Relaxed structures from a DFT study of Sn on Si's site at the quadruple Shockley stacking fault (4,4) on (0001) in SiC (P63mc); 4H polytype

They can include metastable forms, forms that only their symmetry keeps from distorting, and reference structures, such as a clean host or a free molecule. Many lattices were held, and may come from another functional. Learned potentials proposed many of the starting structures, and made any amorphous part.

A periodic cell with the fault and a point defect at one site (144 C, 143 Si and 1 Sn atoms), relaxed in r2SCAN:
288
Lattice="9.2277 -5.3276 0 0 10.6552 0 0 0 30.1986" pbc="T T T"
Si 4.614 -2.664 0.014
Si 7.69 -2.664 0.014
Si 0.001 -0.001 0.013
Si 3.077 0 0.014
Si 6.152 -0.001 0.016
Si 1.539 2.664 0.014
Si 4.615 2.663 0.014
Si 7.69 2.663 0.014
Si 0.001 5.327 0.014
Si 3.077 5.327 0.016
Si 6.152 5.327 0.014
Si 1.539 7.99 0.014
C 4.614 -2.664 1.905
C 7.69 -2.664 1.904
C 0.001 0 1.904
C 3.077 0 1.904
C 6.152 0 1.906
C 1.539 2.664 1.904
C 4.615 2.664 1.905
C 7.69 2.663 1.904
C 0.001 5.327 1.905
C 3.077 5.327 1.906
C 6.152 5.327 1.904
C 1.539 7.991 1.904
Si 6.153 -3.552 2.528
Si 1.539 -0.888 2.528
Si 4.614 -0.888 2.528
Si 7.691 -0.888 2.528
Si 0.001 1.776 2.528
Si 3.077 1.776 2.528
Si 6.153 1.776 2.528
Si 1.539 4.439 2.528
Si 4.615 4.439 2.528
Si 7.691 4.439 2.528
Si 0.001 7.103 2.528
Si 3.076 7.103 2.528
C 6.153 -3.552 4.412
C 1.539 -0.888 4.412
C 4.614 -0.888 4.413
C 7.691 -0.888 4.413
C 0.001 1.776 4.412
C 3.077 1.776 4.412
C 6.153 1.776 4.413
C 1.539 4.44 4.413
C 4.615 4.44 4.413
C 7.691 4.44 4.412
C 0.001 7.104 4.412
C 3.077 7.104 4.413
Si 7.691 -4.44 5.043
Si 3.076 -1.776 5.043
Si 6.152 -1.776 5.043
Si 1.539 0.888 5.043
Si 4.615 0.888 5.043
Si 7.691 0.888 5.043
Si 0.001 3.551 5.043
Si 3.077 3.552 5.043
Si 6.153 3.552 5.043
Si 1.539 6.216 5.043
Si 4.615 6.216 5.043
Si 0.001 8.879 5.043
C 7.691 -4.44 6.934
C 3.076 -1.776 6.934
C 6.153 -1.776 6.934
C 1.539 0.888 6.934
C 4.615 0.888 6.934
C 7.691 0.888 6.934
C 0.001 3.551 6.934
C 3.077 3.552 6.934
C 6.153 3.552 6.934
C 1.539 6.216 6.934
C 4.615 6.216 6.934
C 0.001 8.88 6.934
Si 6.153 -3.552 7.558
Si 1.539 -0.888 7.558
Si 4.614 -0.888 7.557
Si 7.691 -0.888 7.557
Si 0.001 1.776 7.558
Si 3.077 1.776 7.558
Si 6.153 1.776 7.557
Si 1.539 4.44 7.557
Si 4.615 4.44 7.557
Si 7.691 4.44 7.558
Si 0.001 7.104 7.558
Si 3.077 7.104 7.557
C 6.153 -3.552 9.443
C 1.539 -0.888 9.444
C 4.614 -0.888 9.442
C 7.691 -0.888 9.442
C 0.001 1.776 9.444
C 3.077 1.776 9.443
C 6.153 1.776 9.442
C 1.538 4.439 9.442
C 4.615 4.44 9.442
C 7.691 4.44 9.444
C 0.001 7.104 9.443
C 3.076 7.104 9.442
Si 4.614 -2.664 10.068
Si 7.69 -2.664 10.069
Si 0.001 0 10.07
Si 3.077 0 10.069
Si 6.152 0 10.066
Si 1.539 2.664 10.069
Si 4.615 2.664 10.068
Si 7.69 2.664 10.069
Si 0.001 5.327 10.068
Si 3.077 5.328 10.066
Si 6.152 5.328 10.069
Si 1.539 7.991 10.069
C 6.152 0 11.95
C 3.076 5.327 11.95
C 4.614 -2.664 11.954
C 7.69 -2.664 11.956
C 0 0 11.957
C 3.077 0 11.956
C 1.538 2.664 11.956
C 4.615 2.664 11.954
C 7.69 2.664 11.956
C 0.001 5.327 11.954
C 6.152 5.327 11.956
C 1.538 7.991 11.956
Si 7.69 -4.44 12.582
Si 3.076 -1.776 12.581
Si 6.152 -1.774 12.578
Si 1.539 0.888 12.582
Si 4.616 0.887 12.578
Si 7.689 0.886 12.578
Si 0 3.551 12.581
Si 3.077 3.553 12.578
Si 6.152 3.551 12.581
Si 1.54 6.214 12.578
Si 4.612 6.215 12.577
Si 0 8.879 12.582
C 7.688 -4.439 14.468
C 3.076 -1.776 14.467
C 6.15 -1.773 14.461
C 1.54 0.889 14.469
C 4.619 0.887 14.461
C 7.688 0.883 14.461
C 0 3.551 14.467
C 3.078 3.555 14.461
C 6.153 3.551 14.467
C 1.54 6.211 14.461
C 4.61 6.215 14.461
C 0 8.876 14.469
Si 6.142 -3.547 15.086
Si 1.539 -0.889 15.098
Si 4.613 -0.886 15.097
Si 7.689 -0.891 15.097
Si 0 1.776 15.099
Si 3.086 1.781 15.086
Si 6.155 1.775 15.097
Si 1.54 4.437 15.097
Si 4.615 4.441 15.097
Si 7.69 4.439 15.098
Si 0 7.091 15.086
Si 3.073 7.103 15.097
C 6.13 -3.54 16.967
C 1.537 -0.888 16.994
C 4.61 -0.883 16.991
C 7.687 -0.896 16.991
C 0 1.773 16.994
C 3.098 1.788 16.967
C 6.159 1.776 16.991
C 1.541 4.432 16.991
C 4.618 4.444 16.991
C 7.692 4.44 16.994
C 0 7.077 16.967
C 3.069 7.103 16.991
Si 7.659 -4.423 17.586
Si 3.073 -1.775 17.619
Si 6.143 -1.773 17.615
Si 1.569 0.905 17.586
Si 4.622 0.892 17.615
Si 7.69 0.877 17.615
Si 0 3.548 17.619
Si 3.085 3.555 17.615
Si 6.155 3.552 17.618
Si 1.538 6.205 17.615
Si 4.606 6.22 17.615
Si 0 8.842 17.586
C 1.701 0.981 19.44
C 7.527 6.308 19.44
C 0 8.689 19.44
C 6.128 -1.756 19.506
C 4.644 0.897 19.506
C 7.684 0.855 19.506
C 0 3.542 19.509
C 3.1 3.571 19.506
C 6.159 3.555 19.509
C 1.544 6.183 19.506
C 4.584 6.224 19.506
C 3.069 8.882 19.508
Si 7.658 -2.632 20.131
Si 3.12 0.01 20.131
Si 6.152 -0.001 20.137
Si 7.677 2.619 20.131
Si 1.57 2.695 20.131
Si 4.622 2.667 20.137
Si 0 5.316 20.137
Si 3.076 5.326 20.137
Si 6.108 5.337 20.131
Si 1.551 7.946 20.131
Si 4.605 7.995 20.137
Sn 0 10.654 20.142
C 4.614 -2.665 22.028
C 7.69 -2.666 22.027
C 3.075 -0.001 22.027
C 6.152 -0.001 22.029
C 1.537 2.662 22.027
C 4.614 2.663 22.027
C 7.69 2.664 22.027
C 0 5.326 22.028
C 3.076 5.326 22.029
C 6.153 5.326 22.027
C 1.538 7.991 22.027
C 0 10.654 22.234
Si 4.615 -0.89 22.657
Si 7.69 -0.888 22.657
Si 0 1.794 22.702
Si 3.076 1.775 22.656
Si 6.151 1.774 22.657
Si 1.538 4.439 22.657
Si 4.613 4.438 22.657
Si 7.673 4.429 22.702
Si 0 7.102 22.656
Si 3.077 7.102 22.657
Si 6.152 7.102 22.656
Si 1.555 9.756 22.702
C 6.153 -3.553 24.545
C 4.615 -0.891 24.546
C 7.691 -0.887 24.546
C 3.075 1.774 24.545
C 6.15 1.774 24.546
C 1.537 4.44 24.546
C 4.613 4.437 24.546
C 0 7.103 24.545
C 3.078 7.102 24.546
C 0 1.792 24.578
C 7.675 4.43 24.578
C 1.553 9.757 24.578
Si 3.085 -1.782 25.193
Si 6.154 -1.777 25.177
Si 1.541 0.888 25.188
Si 4.614 0.885 25.177
Si 7.689 0.888 25.177
Si 6.143 3.545 25.193
Si 0 3.561 25.193
Si 3.074 3.551 25.177
Si 1.54 6.216 25.177
Si 4.615 6.212 25.177
Si 7.688 6.216 25.188
Si 0 8.876 25.188
C 7.689 -4.44 27.077
C 3.082 -1.78 27.08
C 6.154 -1.777 27.07
C 1.539 0.888 27.077
C 4.614 0.886 27.07
C 7.69 0.888 27.07
C 6.147 3.548 27.08
C 0.001 3.557 27.08
C 3.075 3.551 27.07
C 1.539 6.216 27.07
C 4.615 6.214 27.07
C 0 8.877 27.077
Si 6.152 -3.552 27.697
Si 1.54 -0.89 27.698
Si 4.617 -0.889 27.698
Si 7.689 -0.886 27.698
Si 0 1.777 27.698
Si 3.077 1.775 27.697
Si 6.151 1.773 27.698
Si 1.539 4.441 27.698
Si 4.612 4.438 27.698
Si 7.688 4.438 27.698
Si 0 7.102 27.697
Si 3.078 7.101 27.698
C 6.152 -3.552 29.582
C 1.539 -0.889 29.582
C 4.615 -0.888 29.583
C 7.689 -0.888 29.583
C 0.001 1.776 29.582
C 3.077 1.776 29.581
C 6.152 1.774 29.583
C 1.54 4.44 29.583
C 4.613 4.44 29.582
C 7.69 4.439 29.582
C 0.001 7.102 29.582
C 3.077 7.102 29.583

A periodic cell with the fault and a point defect at one site (144 C, 143 Si and 1 Sn atoms), relaxed in r2SCAN:
288
Lattice="9.2277 -5.3276 0 0 10.6552 0 0 0 30.1986" pbc="T T T"
Si 7.683 -2.663 0
Si 9.224 0.006 -0.001
Si 7.698 2.665 0
Si 6.157 5.334 0
Si 1.536 7.985 0
Si 4.617 7.985 0
C 3.076 -0.189 1.831
C 1.374 2.759 1.831
C 4.778 2.759 1.832
C 7.659 -2.655 1.895
C 0.008 0.005 1.894
C 6.144 0.005 1.894
C 9.206 0.023 1.895
C 7.72 2.672 1.896
C 3.076 5.319 1.894
C 6.174 5.35 1.896
C 1.53 7.961 1.896
C 4.622 7.961 1.895
Si 6.152 -3.551 2.525
Si 9.184 -3.541 2.518
Si 4.627 -0.931 2.518
Si 7.683 -0.883 2.522
Sn 3.076 1.776 2.532
Si 6.196 1.786 2.518
Si 7.697 4.444 2.522
Si 1.507 4.473 2.518
Si 4.645 4.473 2.518
Si 0 7.104 2.525
Si 3.076 7.095 2.522
Si 1.525 9.724 2.518
C 6.152 -3.552 4.414
C 1.538 -0.887 4.413
C 4.613 -0.887 4.413
C 7.689 -0.887 4.413
C 0.001 1.776 4.413
C 6.15 1.776 4.413
C 1.538 4.439 4.413
C 4.613 4.439 4.413
C 7.691 4.44 4.413
C 0 7.103 4.415
C 3.076 7.102 4.413
C 3.076 1.776 4.621
Si 7.689 -4.439 5.048
Si 3.076 -1.776 5.049
Si 6.152 -1.777 5.048
Si 7.69 0.888 5.048
Si -0.001 3.552 5.049
Si 6.152 3.552 5.049
Si 1.537 6.216 5.048
Si 4.615 6.216 5.048
Si 0 8.878 5.048
Si 1.521 0.878 5.094
Si 4.631 0.878 5.094
Si 3.076 3.571 5.094
C 3.075 -1.774 6.944
C 6.153 -1.777 6.942
C 7.691 0.887 6.942
C 0.002 3.55 6.944
C 6.15 3.55 6.944
C 9.226 3.55 6.942
C 1.537 6.217 6.942
C 4.614 6.217 6.942
C 7.688 6.215 6.942
C 1.523 0.879 6.974
C 4.628 0.879 6.974
C 3.075 3.569 6.974
Si 6.151 -3.552 7.568
Si 9.221 -3.552 7.58
Si 4.617 -0.894 7.58
Si 7.69 -0.889 7.568
Si 3.075 1.776 7.574
Si 6.158 1.775 7.58
Si 1.535 4.445 7.58
Si 4.616 4.445 7.58
Si 7.689 4.439 7.568
Si 0 7.103 7.568
Si 3.075 7.104 7.568
Si 1.534 9.761 7.58
C 6.151 -3.552 9.455
C 9.224 -3.55 9.462
C 4.613 -0.892 9.463
C 7.688 -0.888 9.455
C 3.075 1.775 9.46
C 6.155 1.777 9.462
C 1.534 4.441 9.463
C 4.617 4.441 9.462
C 7.69 4.44 9.455
C -0.001 7.103 9.455
C 3.075 7.102 9.455
C 1.537 9.763 9.462
Si 7.687 -2.663 10.085
Si -0.001 -0.001 10.084
Si 3.075 -0.002 10.085
Si 6.151 -0.001 10.084
Si 9.225 0.001 10.085
Si 1.536 2.664 10.085
Si 4.614 2.664 10.085
Si 7.691 2.665 10.085
Si 3.075 5.327 10.084
Si 6.153 5.328 10.085
Si 1.538 7.989 10.085
Si 4.613 7.989 10.085
C 7.688 -2.664 11.97
C 0 -0.001 11.97
C 3.075 -0.001 11.971
C 6.151 0 11.97
C 9.226 0 11.97
C 1.537 2.663 11.971
C 4.614 2.664 11.971
C 7.69 2.664 11.97
C 3.075 5.327 11.97
C 6.153 5.328 11.97
C 1.538 7.989 11.97
C 4.613 7.989 11.97
Si 7.69 -4.44 12.595
Si 6.151 -1.776 12.595
Si 9.226 -1.776 12.595
Si 1.538 0.887 12.595
Si 4.613 0.887 12.595
Si 7.689 0.888 12.595
Si 3.075 3.551 12.595
Si 6.152 3.552 12.595
Si 1.537 6.214 12.595
Si 4.614 6.214 12.595
Si 0 8.879 12.595
Si 3.075 8.878 12.595
C 7.69 -4.44 14.48
C 6.151 -1.776 14.48
C 1.538 0.887 14.48
C 4.614 0.887 14.48
C 7.689 0.888 14.48
C -0.001 3.551 14.48
C 3.076 3.551 14.48
C 6.152 3.551 14.48
C 1.537 6.215 14.48
C 4.614 6.215 14.48
C 0 8.879 14.48
C 3.076 8.878 14.48
Si 6.151 -3.552 15.11
Si 1.538 -0.889 15.11
Si 4.613 -0.889 15.11
Si 7.689 -0.888 15.11
Si 0 1.775 15.11
Si 3.076 1.775 15.11
Si 6.151 1.775 15.11
Si 1.537 4.439 15.11
Si 4.614 4.439 15.11
Si 7.69 4.439 15.11
Si 0 7.103 15.11
Si 3.076 7.103 15.11
C 6.152 -3.552 17.001
C 1.538 -0.888 17.001
C 4.614 -0.888 17.001
C 7.689 -0.888 17.001
C 0 1.775 17.001
C 3.076 1.775 17.001
C 6.152 1.775 17.001
C 1.538 4.439 17.001
C 4.614 4.439 17.001
C 7.69 4.439 17.001
C 0 7.103 17.001
C 3.076 7.103 17.001
Si 7.69 -4.44 17.624
Si 3.076 -1.776 17.624
Si 6.152 -1.776 17.624
Si 1.538 0.887 17.625
Si 4.614 0.887 17.625
Si 7.69 0.887 17.625
Si 0 3.551 17.624
Si 3.076 3.551 17.625
Si 6.152 3.551 17.624
Si 1.538 6.215 17.624
Si 4.614 6.215 17.624
Si 0 8.879 17.624
C 7.69 -4.44 19.51
C 3.076 -1.776 19.509
C 6.152 -1.776 19.51
C 1.538 0.888 19.51
C 4.614 0.888 19.51
C 7.69 0.888 19.51
C 0 3.551 19.509
C 3.076 3.551 19.51
C 6.152 3.551 19.509
C 1.538 6.215 19.509
C 4.614 6.215 19.51
C 0 8.879 19.51
Si 4.614 -2.664 20.135
Si 7.69 -2.664 20.135
Si 0 0 20.135
Si 3.076 0 20.136
Si 6.152 0 20.135
Si 1.538 2.664 20.136
Si 4.614 2.663 20.136
Si 7.69 2.663 20.135
Si 0 5.327 20.135
Si 3.076 5.327 20.135
Si 6.152 5.327 20.135
Si 1.538 7.991 20.135
C 4.614 -2.664 22.021
C 7.69 -2.664 22.021
C 0 0 22.021
C 3.076 0 22.022
C 6.152 0 22.021
C 1.538 2.663 22.022
C 4.614 2.663 22.022
C 7.69 2.663 22.021
C 0 5.327 22.021
C 3.076 5.327 22.021
C 6.152 5.327 22.021
C 1.538 7.991 22.021
Si 6.152 -3.552 22.645
Si 1.538 -0.888 22.647
Si 4.614 -0.888 22.647
Si 7.69 -0.888 22.645
Si 0 1.776 22.646
Si 3.076 1.776 22.647
Si 6.152 1.775 22.647
Si 1.538 4.439 22.647
Si 4.614 4.439 22.647
Si 7.69 4.439 22.645
Si 0 7.103 22.645
Si 3.076 7.103 22.645
C 6.152 -3.552 24.529
C 1.538 -0.888 24.532
C 4.614 -0.888 24.532
C 7.691 -0.888 24.529
C 0.001 1.775 24.532
C 3.076 1.776 24.533
C 6.152 1.775 24.532
C 1.539 4.44 24.532
C 4.614 4.439 24.532
C 7.69 4.439 24.529
C 0 7.103 24.529
C 3.076 7.104 24.529
Si 3.076 -1.777 25.161
Si 6.154 -1.777 25.16
Si 1.539 0.888 25.164
Si 4.613 0.888 25.164
Si 7.692 0.887 25.16
Si 0 3.552 25.161
Si 3.076 3.551 25.164
Si 6.153 3.552 25.161
Si 9.227 3.551 25.16
Si 1.539 6.217 25.16
Si 4.614 6.217 25.16
Si 7.689 6.214 25.16
C 6.156 -1.777 27.049
C 7.693 0.886 27.049
C 9.225 3.551 27.049
C 1.539 6.219 27.049
C 4.614 6.219 27.049
C 7.687 6.213 27.049
C 3.076 -1.776 27.052
C 1.539 0.888 27.057
C 4.614 0.888 27.058
C 0.001 3.552 27.052
C 3.076 3.552 27.057
C 6.152 3.552 27.052
Si 6.152 -3.552 27.675
Si 9.222 -3.554 27.672
Si 4.619 -0.892 27.672
Si 7.691 -0.889 27.678
Si 3.076 1.776 27.69
Si 6.158 1.774 27.672
Si 1.537 4.446 27.672
Si 4.615 4.446 27.672
Si 7.689 4.439 27.678
Si 0 7.104 27.675
Si 3.076 7.105 27.678
Si 1.533 9.763 27.672
C 6.152 -3.551 29.561
C 9.215 -3.555 29.552
C 4.624 -0.897 29.552
C 7.69 -0.888 29.566
C 3.076 1.776 29.593
C 6.165 1.773 29.552
C 7.69 4.44 29.566
C 1.535 4.453 29.551
C 4.618 4.453 29.552
C 0 7.104 29.56
C 3.076 7.104 29.566
C 1.529 9.758 29.552
Si 0.001 0.001 30.194
Si 3.076 -0.037 30.172
Si 6.151 0.001 30.194
Si 1.506 2.683 30.172
Si 4.646 2.683 30.172
Si 3.076 5.327 30.194

A periodic cell with the fault and a point defect at one site (144 C, 143 Si and 1 Sn atoms), relaxed in r2SCAN:
288
Lattice="9.2277 -5.3276 0 0 10.6552 0 0 0 30.1986" pbc="T T T"
Si 4.625 -2.669 0.005
Si 7.681 -2.618 0
Sn 0.001 0.001 0.012
Si 3.12 -0.014 0
Si 6.152 0.001 0.005
Si 7.655 2.634 0
Si 1.548 2.71 0
Si 4.604 2.659 0.005
Si 0 5.34 0.005
Si 3.076 5.329 0.005
Si 6.109 5.313 0
Si 1.573 7.962 0
C 4.617 -2.664 1.901
C 7.695 -2.662 1.901
C 3.076 -0.003 1.901
C 6.153 0.001 1.902
C 1.534 2.666 1.901
C 4.611 2.663 1.901
C 7.687 2.668 1.901
C 0.001 5.332 1.901
C 3.076 5.329 1.902
C 6.154 5.324 1.901
C 1.542 7.996 1.901
C 0.001 0.001 2.105
Si 6.155 -3.553 2.526
Si 4.617 -0.889 2.53
Si 7.692 -0.884 2.53
Si 3.073 1.775 2.526
Si 6.149 1.776 2.53
Si 1.537 4.444 2.53
Si 4.612 4.438 2.53
Si 0.001 7.108 2.526
Si 3.08 7.104 2.53
Si 1.556 -0.897 2.577
Si 0.001 1.796 2.577
Si 7.674 4.431 2.577
C 6.155 -3.552 4.416
C 4.616 -0.889 4.418
C 7.692 -0.885 4.418
C 3.074 1.776 4.416
C 6.15 1.777 4.418
C 1.537 4.443 4.418
C 4.613 4.438 4.418
C 0.001 7.107 4.416
C 3.08 7.104 4.418
C 1.553 -0.895 4.451
C 0.001 1.794 4.451
C 7.676 4.432 4.451
Si 6.155 -1.775 5.049
Si 4.613 0.887 5.049
Si 7.689 0.891 5.049
Si 3.074 3.553 5.049
Si 1.54 6.219 5.049
Si 4.616 6.215 5.049
Si 7.688 -4.438 5.062
Si 3.086 -1.78 5.065
Si 1.541 0.89 5.062
Si 6.143 3.547 5.065
Si 0.001 3.564 5.065
Si 0.001 8.878 5.062
C 6.154 -1.775 6.942
C 4.613 0.888 6.942
C 7.69 0.891 6.942
C 3.075 3.553 6.942
C 1.539 6.218 6.942
C 4.616 6.215 6.942
C 7.69 -4.438 6.951
C 3.082 -1.778 6.952
C 1.539 0.889 6.95
C 6.147 3.549 6.952
C 0.001 3.559 6.953
C 0.001 8.879 6.95
Si 6.152 -3.55 7.57
Si 1.541 -0.888 7.572
Si 4.617 -0.888 7.57
Si 7.69 -0.884 7.57
Si 0.001 1.779 7.572
Si 3.077 1.777 7.57
Si 6.151 1.775 7.57
Si 1.539 4.443 7.57
Si 4.612 4.44 7.571
Si 7.688 4.439 7.571
Si 0.001 7.104 7.57
Si 3.078 7.103 7.57
C 6.152 -3.55 9.455
C 1.539 -0.888 9.456
C 4.616 -0.887 9.455
C 7.689 -0.886 9.455
C 0 1.777 9.456
C 3.077 1.777 9.455
C 6.152 1.775 9.455
C 1.539 4.441 9.455
C 4.613 4.441 9.456
C 7.69 4.44 9.456
C 0.001 7.103 9.455
C 3.077 7.103 9.455
Si 4.614 -2.663 10.081
Si 7.69 -2.662 10.081
Si 0 0.001 10.081
Si 3.077 0.001 10.081
Si 6.152 0.001 10.083
Si 1.539 2.665 10.081
Si 4.615 2.665 10.081
Si 7.69 2.664 10.081
Si 0 5.328 10.081
Si 3.076 5.329 10.083
Si 6.152 5.329 10.081
Si 1.539 7.991 10.081
C 4.614 -2.663 11.967
C 7.69 -2.663 11.967
C 0 0.001 11.966
C 3.076 0.001 11.967
C 6.152 0.001 11.968
C 1.538 2.665 11.967
C 4.614 2.665 11.967
C 7.69 2.664 11.967
C 0 5.328 11.967
C 3.076 5.328 11.968
C 6.152 5.328 11.967
C 1.538 7.992 11.967
Si 7.69 -4.439 12.592
Si 3.076 -1.775 12.592
Si 6.152 -1.775 12.592
Si 1.538 0.889 12.592
Si 4.614 0.889 12.592
Si 7.69 0.888 12.592
Si 0 3.552 12.592
Si 3.076 3.552 12.592
Si 6.152 3.552 12.592
Si 1.538 6.216 12.592
Si 4.614 6.216 12.592
Si 0 8.88 12.592
C 7.69 -4.44 14.477
C 3.076 -1.775 14.477
C 6.152 -1.776 14.477
C 1.538 0.888 14.477
C 4.614 0.888 14.477
C 7.69 0.888 14.477
C 0 3.552 14.477
C 3.076 3.552 14.477
C 6.152 3.552 14.477
C 1.538 6.216 14.477
C 4.614 6.216 14.477
C 0 8.88 14.477
Si 6.152 -3.552 15.107
Si 1.538 -0.888 15.107
Si 4.614 -0.888 15.107
Si 7.69 -0.888 15.107
Si 0 1.776 15.107
Si 3.076 1.776 15.107
Si 6.152 1.776 15.107
Si 1.538 4.44 15.107
Si 4.614 4.44 15.107
Si 7.69 4.44 15.107
Si 0 7.104 15.107
Si 3.076 7.104 15.107
C 6.152 -3.552 16.998
C 1.538 -0.888 16.998
C 4.614 -0.888 16.998
C 7.69 -0.888 16.998
C 0 1.776 16.998
C 3.076 1.776 16.998
C 6.152 1.776 16.998
C 1.538 4.44 16.998
C 4.614 4.44 16.998
C 7.69 4.44 16.998
C 0 7.104 16.997
C 3.076 7.104 16.998
Si 7.69 -4.44 17.622
Si 3.076 -1.776 17.622
Si 6.152 -1.776 17.621
Si 1.538 0.888 17.622
Si 4.614 0.888 17.621
Si 7.69 0.888 17.621
Si 0 3.552 17.622
Si 3.076 3.551 17.621
Si 6.152 3.552 17.622
Si 1.538 6.216 17.621
Si 4.614 6.216 17.621
Si 0 8.879 17.622
C 7.69 -4.44 19.508
C 3.076 -1.776 19.507
C 6.152 -1.777 19.506
C 1.538 0.888 19.508
C 4.614 0.888 19.506
C 7.69 0.888 19.506
C 0 3.552 19.507
C 3.076 3.551 19.506
C 6.152 3.551 19.507
C 1.538 6.216 19.506
C 4.615 6.215 19.506
C 0 8.879 19.508
Si 4.615 -2.664 20.132
Si 7.69 -2.664 20.133
Si 0 0 20.134
Si 3.076 0 20.133
Si 6.152 0 20.13
Si 1.538 2.664 20.133
Si 4.614 2.663 20.132
Si 7.69 2.664 20.133
Si 0 5.328 20.132
Si 3.076 5.327 20.13
Si 6.152 5.327 20.133
Si 1.538 7.991 20.133
C 4.615 -2.664 22.018
C 7.69 -2.664 22.019
C 0 0 22.021
C 3.077 0 22.019
C 6.152 0 22.014
C 1.539 2.664 22.019
C 4.614 2.663 22.018
C 7.69 2.664 22.019
C 0.001 5.328 22.018
C 3.077 5.327 22.014
C 6.152 5.327 22.019
C 1.539 7.991 22.019
Si 6.153 -3.552 22.645
Si 1.539 -0.888 22.646
Si 4.616 -0.888 22.641
Si 7.689 -0.886 22.641
Si 0.001 1.776 22.646
Si 3.076 1.776 22.645
Si 6.152 1.774 22.641
Si 1.54 4.441 22.641
Si 4.612 4.44 22.642
Si 7.69 4.439 22.646
Si 0.001 7.104 22.645
Si 3.077 7.101 22.642
C 6.153 -3.552 24.531
C 1.541 -0.889 24.532
C 4.619 -0.888 24.525
C 7.688 -0.884 24.525
C 0 1.779 24.532
C 3.076 1.776 24.531
C 6.15 1.772 24.525
C 1.541 4.444 24.525
C 4.61 4.44 24.525
C 7.688 4.438 24.532
C 0.001 7.104 24.531
C 3.079 7.1 24.525
Si 7.69 -4.439 25.162
Si 3.086 -1.781 25.15
Si 6.155 -1.776 25.161
Si 1.539 0.888 25.163
Si 4.613 0.886 25.161
Si 7.689 0.891 25.161
Si 6.142 3.546 25.15
Si 0.001 3.563 25.15
Si 3.074 3.552 25.161
Si 1.54 6.218 25.161
Si 4.616 6.213 25.161
Si 0 8.879 25.162
C 3.099 -1.788 27.031
C 6.13 3.54 27.031
C 0 3.577 27.031
C 7.692 -4.44 27.057
C 6.16 -1.777 27.055
C 1.537 0.887 27.058
C 4.61 0.883 27.055
C 7.688 0.895 27.054
C 3.069 3.551 27.055
C 1.541 6.223 27.055
C 4.619 6.21 27.055
C 0 8.882 27.057
Si 1.569 -0.905 27.65
Si 6.155 -3.553 27.683
Si 4.623 -0.893 27.679
Si 7.691 -0.877 27.679
Si 0 1.811 27.65
Si 3.073 1.775 27.683
Si 6.143 1.772 27.679
Si 4.606 4.434 27.679
Si 7.66 4.423 27.65
Si 1.537 4.45 27.679
Si 0 7.108 27.683
Si 3.085 7.1 27.679
C 1.701 -0.981 29.503
C 0 1.965 29.503
C 7.528 4.346 29.503
C 6.161 -3.557 29.574
C 4.645 -0.898 29.569
C 7.684 -0.855 29.569
C 3.067 1.772 29.574
C 6.127 1.756 29.569
C 4.584 4.429 29.569
C 1.544 4.473 29.569
C 0 7.115 29.574
C 3.101 7.084 29.569
